Relaxed crystal structures

Na2MnF5 (P4/mmm), relaxed in r2SCAN+U:
{"group": "P4/mmm", "cell": {"a": 5.45, "c": 3.983}, "sites": [["Na", "2e", 0, 0.5, 0.5], ["Mn", "1a", 0, 0, 0], ["F", "1b", 0, 0, 0.5], ["F", "4j", 0.241, 0.241, 0]]}

AgMnF6 (P4/m), relaxed in r2SCAN+U:
{"group": "P4/m", "cell": {"a": 5.526, "c": 3.89}, "sites": [["Mn", "1a", 0, 0, 0], ["Ag", "1c", 0.5, 0.5, 0], ["F", "1b", 0, 0, 0.5], ["F", "1d", 0.5, 0.5, 0.5], ["F", "4j", 0.288, 0.1521, 0]]}

CaMnF5 (Immm), relaxed in r2SCAN+U:
{"group": "Immm", "cell": {"a": 6.67, "b": 8.09, "c": 3.86}, "sites": [["Mn", "2a", 0, 0, 0], ["Ca", "2d", 0.5, 0, 0.5], ["F", "2c", 0.5, 0.5, 0], ["F", "4e", 0.3036, 0, 0], ["F", "4g", 0, 0.2249, 0]]}

CsMnF2 (Cmcm), relaxed in r2SCAN+U:
{"group": "Cmcm", "cell": {"a": 4.073, "b": 19.231, "c": 4.483}, "sites": [["Cs", "4c", 0, 0.3288, 0.25], ["Mn", "4c", 0, 0.0577, 0.25], ["F", "4c", 0, 0.165, 0.25], ["F", "4c", 0, 0.9459, 0.25]]}

LaMn2AsF4 (Pmmm), relaxed in r2SCAN+U:
{"group": "Pmmm", "cell": {"a": 8.684, "b": 5.413, "c": 3.63}, "sites": [["La", "1h", 0.5, 0.5, 0.5], ["Mn", "2i", 0.1824, 0, 0], ["As", "1c", 0, 0, 0.5], ["F", "4y", 0.3596, 0.2696, 0]]}

YMn2AsF4 (Pmm2), relaxed in r2SCAN+U:
{"group": "Pmm2", "cell": {"a": 8.639, "b": 3.237, "c": 5.156}, "sites": [["Y", "1d", 0.5, 0.5, 0.455], ["Mn", "2e", 0.1735, 0, -0.0403], ["As", "1b", 0, 0.5, 0.1869], ["F", "2e", 0.3625, 0, 0.2248], ["F", "2e", 0.3578, 0, 0.6935]]}

SrMnF5 (Immm), relaxed in r2SCAN+U:
{"group": "Immm", "cell": {"a": 6.485, "b": 8.417, "c": 4.149}, "sites": [["Mn", "2a", 0, 0, 0], ["Sr", "2d", 0.5, 0, 0.5], ["F", "2c", 0.5, 0.5, 0], ["F", "4e", 0.2944, 0, 0], ["F", "4g", 0, 0.2172, 0]]}

MnGaF6 (P2/m), relaxed in r2SCAN+U:
{"group": "P2/m", "cell": {"a": 5.225, "b": 3.8, "c": 5.341, "beta": 91.61}, "sites": [["Mn", "1a", 0, 0, 0], ["Ga", "1g", 0.5, 0, 0.5], ["F", "1b", 0, 0.5, 0], ["F", "1h", 0.5, 0.5, 0.5], ["F", "2m", 0.2065, 0, 0.6812], ["F", "2m", 0.301, 0, 0.1882]]}

MnScF6 (P4/m), relaxed in r2SCAN+U:
{"group": "P4/m", "cell": {"a": 5.412, "c": 4.019}, "sites": [["Mn", "1a", 0, 0, 0], ["Sc", "1c", 0.5, 0.5, 0], ["F", "1b", 0, 0, 0.5], ["F", "1d", 0.5, 0.5, 0.5], ["F", "4j", 0.29, 0.1921, 0]]}
